Relaxed surfaces of SrRhBi (Pnma)

Miller indices refer to the conventional cell with roughly a = 7.7 Å, b = 4.8 Å, c = 8.3 Å. A slab's termination, or an adsorbate's site, needn't be the most stable one. Unless it was free, the lattice is the bulk crystal's, which may come from another functional.

A (101) slab (8 Bi, 8 Rh and 8 Sr atoms), relaxed in r2SCAN with the first 12 atoms held:
24
Lattice="4.829 0 0 0 11.1879 0 0 0 24.6414" pbc="T T F"
Bi 1.207 9.936 10.044
Rh 3.622 4.415 10.069
Bi 1.207 3.351 11.009
Sr 3.622 1.003 11.145
Rh 3.622 8.968 11.083
Sr 1.207 6.795 11.349
Sr 3.622 4.393 13.292
Sr 1.207 10.185 13.496
Rh 1.207 2.22 13.558
Bi 3.622 7.837 13.632
Bi 3.622 1.252 14.598
Rh 1.207 6.773 14.572
Sr 3.622 10.029 7.668
Sr 1.207 4.613 7.845
Bi 3.622 2.272 8.019
Rh 1.207 7.886 8.38
Rh 1.207 1.355 8.943
Bi 3.622 6.862 8.87
Rh 3.622 9.833 15.698
Bi 1.207 4.326 15.771
Rh 3.622 3.302 16.261
Bi 1.207 8.916 16.622
Sr 3.622 6.575 16.796
Sr 1.207 1.159 16.973

A (001) slab (8 Bi, 8 Rh and 8 Sr atoms), relaxed in r2SCAN:
24
Lattice="4.829 0 0 0 7.8064 0 0 0 32.3596" pbc="T T F"
Sr 1.207 0.552 8.073
Bi 3.622 6.16 9.21
Rh 3.622 0.883 10.029
Rh 1.207 6.766 10.545
Bi 1.207 1.607 11.12
Sr 3.622 3.868 11.536
Sr 3.622 7.663 12.699
Bi 1.207 5.411 13.34
Rh 1.207 2.72 13.679
Rh 3.622 5.004 14.715
Bi 3.622 2.311 15.017
Sr 1.207 0.05 15.728
Sr 1.207 3.954 16.632
Bi 3.622 6.214 17.343
Rh 3.622 1.1 17.645
Rh 1.207 6.623 18.681
Bi 1.207 1.508 19.02
Sr 3.622 3.76 19.661
Sr 3.622 7.771 20.824
Bi 1.207 5.51 21.24
Rh 1.207 2.863 21.815
Rh 3.622 4.786 22.331
Bi 3.622 2.257 23.15
Sr 1.207 4.455 24.286

A (100) slab (8 Bi, 8 Rh and 8 Sr atoms), relaxed in r2SCAN:
24
Lattice="4.829 0 0 0 8.0144 0 0 0 30.0449" pbc="T T F"
Bi 3.622 7.381 7.414
Rh 1.207 0.236 8.312
Sr 3.622 2.311 9.015
Sr 1.207 5.597 9.217
Rh 3.622 7.514 10.21
Bi 1.207 0.749 10.869
Bi 3.622 4.8 11.536
Rh 1.207 3.424 11.559
Sr 3.622 1.621 13.001
Sr 1.207 6.427 13.242
Bi 1.207 3.314 14.503
Rh 3.622 4.714 14.473
Bi 3.622 7.322 15.541
Rh 1.207 0.707 15.572
Sr 3.622 2.42 16.803
Sr 1.207 5.628 17.044
Bi 1.207 0.793 18.509
Rh 3.622 7.431 18.486
Bi 3.622 4.756 19.176
Rh 1.207 3.507 19.835
Sr 3.622 1.59 20.828
Sr 1.207 6.319 21.03
Rh 3.622 4.244 21.733
Bi 1.207 3.374 22.631
